Relaxed crystal structures

LuCoO3 (P21/m), relaxed in r2SCAN+U:
{"group": "P2_1/m", "cell": {"a": 5.076, "b": 5.54, "c": 7.818, "beta": 96.81}, "sites": [["Co", "2e", 0.0032, 0.25, -0.0083], ["Co", "2b", 0.5, 0, 0], ["O", "2e", 0.7032, 0.25, 0.1195], ["O", "2e", 0.6862, 0.75, 0.1281], ["O", "4f", 0.1932, 0.002, 0.1349], ["O", "4f", 0.7465, 0.0006, 0.4832], ["Lu", "2e", 0.9949, 0.25, 0.3608], ["Lu", "2e", 0.4551, 0.75, 0.3585]]}

CoInO3 (P21/m), relaxed in r2SCAN+U:
{"group": "P2_1/m", "cell": {"a": 5.154, "b": 5.558, "c": 8.435, "beta": 113.09}, "sites": [["Co", "2e", 0.0088, 0.25, 0.0074], ["Co", "2b", 0.5, 0, 0], ["O", "2e", 0.7479, 0.25, 0.1239], ["O", "2e", 0.754, 0.75, 0.1215], ["O", "4f", 0.2544, -0.0134, 0.1285], ["O", "4f", 0.7448, -0.0001, 0.4999], ["In", "2e", 0.9264, 0.25, 0.3853], ["In", "2e", 0.4091, 0.75, 0.3569]]}
